Relaxed crystal structures

Ce4Bi2O (I4/mmm), relaxed in r2SCAN+rVV10:
{"group": "I4/mmm", "cell": {"a": 4.833, "c": 17.047}, "sites": [["Ce", "4c", 0, 0.5, 0], ["Ce", "4e", 0, 0, 0.1658], ["Bi", "4e", 0, 0, 0.3582], ["O", "2a", 0, 0, 0]]}

La4Bi2O (I4/mmm), relaxed in r2SCAN+rVV10:
{"group": "I4/mmm", "cell": {"a": 4.887, "c": 17.431}, "sites": [["La", "4c", 0, 0.5, 0], ["La", "4e", 0, 0, 0.169], ["Bi", "4e", 0, 0, 0.3586], ["O", "2a", 0, 0, 0]]}

Ac4Bi2O (I4/mmm), relaxed in r2SCAN:
{"group": "I4/mmm", "cell": {"a": 4.995, "c": 19.093}, "sites": [["Ac", "4c", 0, 0.5, 0], ["Ac", "4e", 0, 0, 0.1807], ["Bi", "4e", 0, 0, 0.3638], ["O", "2a", 0, 0, 0]]}

Pr4Bi2O (I4/mmm), relaxed in r2SCAN+rVV10:
{"group": "I4/mmm", "cell": {"a": 4.756, "c": 17.686}, "sites": [["Pr", "4c", 0, 0.5, 0], ["Pr", "4e", 0, 0, 0.1756], ["Bi", "4e", 0, 0, 0.3606], ["O", "2a", 0, 0, 0]]}

Gd4Bi2O (Pmmn), relaxed in r2SCAN+rVV10:
{"group": "Pmmn", "origin": 2, "cell": {"a": 4.585, "b": 16.721, "c": 4.699}, "sites": [["Gd", "2a", 0.25, 0.25, 0.1896], ["Gd", "2b", 0.25, 0.75, 0.3189], ["Gd", "4e", 0.25, 0.0761, 0.6736], ["Bi", "4e", 0.25, 0.6088, 0.8208], ["O", "2a", 0.25, 0.25, 0.6932]]}
